Relaxed structures: P63/mmc Lu(0001) on Fd-3m NdPt2(111)

7 cells of Lu(0001) on 3 of NdPt2(111), with [1-540] along [1-21]; the film is strained by +2.4% and +2.4% in the plane and −1.2% along its normal. The learned potential PET-MAD placed the film on the substrate, for up to three pairs of terminations. DFT then relaxed up to 6 Å on each side of the interface, with the rest of the substrate held and the rest of the film rigid, and the same atoms of each slab alone.

The interface (Lu35Nd18Pt36), relaxed in r2SCAN+rVV10:
89
Lattice="0 9.4795 0 -8.2095 -4.7397 0 0 0 40.32" pbc="T T F"
Nd -5.474 0.01 7.258
Nd -0.001 0.01 7.258
Nd -2.738 4.749 7.258
Pt -6.821 -2.37 8.786
Pt -8.203 0.013 8.783
Pt -2.73 0.013 8.783
Pt -6.839 2.363 8.778
Pt -4.085 2.369 8.786
Pt -1.366 2.363 8.778
Pt -5.466 4.753 8.783
Pt -4.102 7.103 8.778
Pt -1.348 7.109 8.786
Nd -8.208 -4.736 10.548
Nd -5.472 0.004 10.548
Nd -2.735 4.744 10.548
Pt -2.737 -1.58 11.068
Pt -5.473 3.16 11.068
Pt 0 3.16 11.068
Nd -5.475 -3.157 11.633
Nd -2.739 1.583 11.633
Nd -0.002 6.323 11.633
Pt -6.841 -0.79 13.332
Pt -4.105 -0.79 13.332
Pt -1.368 -0.79 13.332
Pt -5.473 1.58 13.332
Pt 0 1.58 13.332
Pt -6.841 3.95 13.332
Pt -4.105 3.95 13.332
Pt -1.368 3.95 13.332
Pt -2.737 6.32 13.332
Nd -2.711 1.587 15.01
Nd -5.469 6.292 15.005
Nd -0.022 6.326 15.009
Pt -0.004 -0.001 15.545
Pt -2.737 4.74 15.535
Pt -5.47 -0.004 15.568
Nd -8.155 -1.57 16.129
Nd -2.776 -1.541 16.137
Nd -5.493 3.103 16.122
Pt -6.859 -3.924 17.735
Pt -1.392 0.749 17.746
Pt -8.163 3.15 17.738
Pt -2.807 3.132 17.729
Pt -1.322 5.479 17.734
Pt -4.097 5.583 17.734
Pt -5.488 -1.569 17.854
Pt -6.814 0.773 17.852
Pt -4.123 0.762 17.859
Nd -0.431 3.136 19.419
Nd -5.286 3.511 19.416
Nd -2.521 7.524 19.427
Pt -5.951 -2.905 20.191
Pt -2.752 1.048 20.192
Pt -7.804 1.785 20.168
Lu -5.486 -0.019 20.339
Lu -3.106 2.683 22.222
Lu -0.872 5.451 22.216
Lu -4.379 6.008 22.224
Lu -7.774 -2.851 22.299
Lu -1.985 -0.566 22.324
Lu -6.839 3.305 22.292
Lu -5.875 -2.051 25.044
Lu -1.228 3.334 24.974
Lu -4.74 4.049 24.97
Lu -2.372 6.735 24.976
Lu -0.038 9.442 25.004
Lu -3.588 0.671 25.064
Lu -7.089 1.299 25.053
Lu -7.867 -2.756 27.697
Lu -2.003 -0.725 27.697
Lu -5.522 -0.048 27.697
Lu -3.176 2.66 27.697
Lu -6.694 3.337 27.697
Lu -0.831 5.369 27.697
Lu -4.349 6.046 27.697
Lu -5.914 -2.079 30.368
Lu -3.568 0.629 30.368
Lu -7.086 1.306 30.368
Lu -1.222 3.338 30.368
Lu -4.741 4.015 30.368
Lu -2.395 6.723 30.368
Lu -0.05 9.432 30.368
Lu -7.873 -2.765 32.96
Lu -2.009 -0.734 32.96
Lu -5.527 -0.057 32.96
Lu -3.182 2.652 32.96
Lu -6.7 3.329 32.96
Lu -0.836 5.36 32.96
Lu -4.354 6.038 32.96

The strained slab of P63/mmc Lu(0001) alone (Lu35), relaxed in r2SCAN+rVV10:
35
Lattice="0 9.4795 0 -8.2095 -4.7397 0 0 0 24" pbc="T T F"
Lu -7.884 -2.739 6.662
Lu -2.02 -0.708 6.662
Lu -5.538 -0.03 6.662
Lu -3.192 2.678 6.662
Lu -6.711 3.355 6.662
Lu -0.847 5.386 6.662
Lu -4.365 6.064 6.662
Lu -5.916 -2.074 9.299
Lu -3.57 0.635 9.299
Lu -7.088 1.312 9.299
Lu -1.225 3.343 9.299
Lu -4.743 4.02 9.299
Lu -2.397 6.729 9.299
Lu -0.052 9.437 9.299
Lu -7.88 -2.74 12
Lu -2.016 -0.709 12
Lu -5.535 -0.032 12
Lu -3.189 2.676 12
Lu -6.707 3.353 12
Lu -0.843 5.385 12
Lu -4.362 6.062 12
Lu -5.926 -2.063 14.671
Lu -0.063 -0.032 14.671
Lu -3.581 0.645 14.671
Lu -7.099 1.322 14.671
Lu -1.235 3.353 14.671
Lu -4.754 4.031 14.671
Lu -2.408 6.739 14.671
Lu -7.886 -2.749 17.262
Lu -2.022 -0.718 17.262
Lu -5.54 -0.041 17.262
Lu -3.194 2.668 17.262
Lu -6.713 3.345 17.262
Lu -0.849 5.376 17.262
Lu -4.367 6.053 17.262

The interface (Lu35Nd18Pt36), relaxed in r2SCAN+rVV10:
89
Lattice="0 9.4795 0 -8.2095 -4.7397 0 0 0 38.4" pbc="T T F"
Pt -8.197 -1.558 6.883
Pt -2.724 -1.558 6.883
Pt -5.46 3.182 6.883
Nd -5.475 -3.154 7.163
Nd -2.739 1.586 7.163
Nd -0.002 6.325 7.163
Pt -6.835 -0.798 9.114
Pt -4.1 -0.783 9.11
Pt -5.481 1.581 9.105
Pt -0.008 1.581 9.105
Pt -4.098 3.941 9.114
Pt -6.837 3.956 9.11
Pt -1.364 3.956 9.11
Pt -2.744 6.321 9.105
Pt -1.361 8.681 9.114
Nd -5.474 -3.16 10.714
Nd -2.738 1.58 10.714
Nd -0.001 6.319 10.714
Pt -5.474 -0.002 11.349
Pt -2.737 4.738 11.349
Pt -0.001 9.477 11.349
Nd -2.74 -1.58 11.906
Nd -5.477 3.16 11.906
Nd -0.004 3.16 11.906
Pt -6.841 -3.95 13.595
Pt -5.473 -1.58 13.595
Pt -6.841 0.79 13.595
Pt -4.105 0.79 13.595
Pt -1.368 0.79 13.595
Pt -2.737 3.16 13.595
Pt -4.105 5.53 13.595
Pt -1.368 5.53 13.595
Pt 0 7.9 13.595
Nd -8.19 -1.564 15.296
Nd -5.453 3.136 15.297
Nd -2.736 7.884 15.295
Pt -5.469 -3.156 15.817
Pt -8.2 1.569 15.819
Pt -2.74 1.579 15.82
Nd -8.202 4.742 16.161
Nd -5.458 -0.009 16.326
Nd -2.732 4.732 16.282
Pt -6.799 -2.332 18.144
Pt -2.782 0.002 18.142
Pt -6.811 2.313 18.141
Pt -1.382 2.405 18.114
Pt -5.417 4.729 18.104
Pt -1.385 7.064 18.112
Pt -8.194 0.007 18.196
Pt -4.087 2.35 18.204
Pt -4.109 7.1 18.188
Nd -8.205 4.73 19.201
Nd -2.724 4.729 19.568
Nd -5.462 -0.006 19.663
Lu -2.554 1.567 20.515
Lu -5.555 6.161 20.491
Lu -0.073 6.466 20.497
Lu -2.802 -1.573 20.639
Lu -8.14 -1.533 20.646
Lu -5.45 3.084 20.649
Lu -8.202 4.726 22.182
Lu -2.759 4.735 23.108
Lu -5.262 -2.068 23.453
Lu -7.393 0.824 23.475
Lu -3.836 1.221 23.472
Lu -0.495 2.369 23.778
Lu -5.923 3.923 23.789
Lu -1.863 7.893 23.778
Lu -7.072 -1.367 26.285
Lu -3.553 -0.69 26.285
Lu -0.035 -0.013 26.285
Lu -5.899 2.018 26.285
Lu -2.381 2.695 26.285
Lu -4.726 5.404 26.285
Lu -1.208 6.081 26.285
Lu -5.117 -2.043 28.955
Lu -7.462 0.665 28.955
Lu -3.944 1.342 28.955
Lu -0.426 2.019 28.955
Lu -6.29 4.051 28.955
Lu -2.771 4.728 28.955
Lu -1.598 8.113 28.955
Lu -7.062 -1.367 31.547
Lu -3.543 -0.69 31.547
Lu -0.025 -0.013 31.547
Lu -5.889 2.019 31.547
Lu -2.371 2.696 31.547
Lu -4.716 5.404 31.547
Lu -1.198 6.081 31.547

The interface (Lu35Nd18Pt36), relaxed in r2SCAN+rVV10:
89
Lattice="0 9.4795 0 -8.2095 -4.7397 0 0 0 38.4" pbc="T T F"
Pt -6.818 -2.377 6.819
Pt -4.124 -2.378 6.819
Pt -2.737 0.031 6.823
Pt -6.86 2.362 6.819
Pt -4.082 2.363 6.819
Pt -1.387 2.362 6.819
Pt -5.473 4.771 6.823
Pt 0 4.771 6.823
Pt -1.345 7.103 6.819
Nd -5.475 0.003 7.912
Nd -0.002 0.003 7.912
Nd -2.739 4.742 7.912
Pt -5.474 3.158 9.023
Pt -0.001 3.158 9.023
Pt -2.738 7.897 9.023
Nd -5.476 -3.159 9.509
Nd -2.74 1.581 9.509
Nd -0.003 6.321 9.509
Pt -6.841 -0.79 11.236
Pt -4.105 -0.79 11.236
Pt -1.368 -0.79 11.236
Pt -5.473 1.58 11.236
Pt 0 1.58 11.236
Pt -6.841 3.95 11.236
Pt -4.105 3.95 11.236
Pt -1.368 3.95 11.236
Pt -2.737 6.32 11.236
Nd -5.473 -3.16 12.912
Nd -2.737 1.58 12.912
Nd 0 6.32 12.912
Pt -5.455 0.002 13.442
Pt -0.017 0.011 13.444
Pt -2.74 4.722 13.439
Nd -2.715 -1.568 13.985
Nd -5.477 3.133 13.99
Nd -0.018 3.172 13.986
Pt -6.836 0.788 15.648
Pt -8.203 3.147 15.646
Pt -1.358 5.526 15.642
Pt -5.452 -1.605 15.67
Pt -4.07 0.795 15.712
Pt -1.385 0.793 15.731
Pt -2.721 3.123 15.703
Pt -6.818 5.531 15.67
Pt -4.117 5.521 15.677
Nd -7.975 -1.727 17.282
Nd -5.438 3.382 17.291
Nd -2.93 7.757 17.291
Pt -8.206 1.568 17.92
Nd -5.477 0.209 18.24
Nd -2.502 4.592 18.242
Nd -0.157 9.336 18.241
Pt -2.733 1.536 18.731
Pt -5.485 6.292 18.919
Lu 0 6.293 20.595
Lu -2.556 -0.385 20.788
Lu -4.522 2.355 20.789
Lu -1.16 2.69 20.79
Lu -5.99 -1.377 20.979
Lu -6.797 4.942 20.991
Lu -3.659 5.818 20.97
Lu -1.537 4.923 23.447
Lu -6.252 0.912 23.453
Lu -0.436 8.314 23.46
Lu -7.45 -2.519 23.636
Lu -3.923 -1.806 23.635
Lu -2.74 1.558 23.648
Lu -5.06 4.254 23.638
Lu -5.864 -1.15 26.247
Lu -2.345 -0.473 26.247
Lu -4.691 2.235 26.247
Lu -1.173 2.912 26.247
Lu -7.036 4.944 26.247
Lu -3.518 5.621 26.247
Lu 0 6.298 26.247
Lu -7.427 -2.504 28.918
Lu -3.909 -1.827 28.918
Lu -6.254 0.882 28.918
Lu -2.736 1.559 28.918
Lu -5.081 4.267 28.918
Lu -1.563 4.944 28.918
Lu -0.39 8.33 28.918
Lu -5.854 -1.15 31.51
Lu -2.335 -0.473 31.51
Lu -8.199 1.558 31.51
Lu -4.681 2.236 31.51
Lu -1.163 2.913 31.51
Lu -7.026 4.944 31.51
Lu -3.508 5.621 31.51
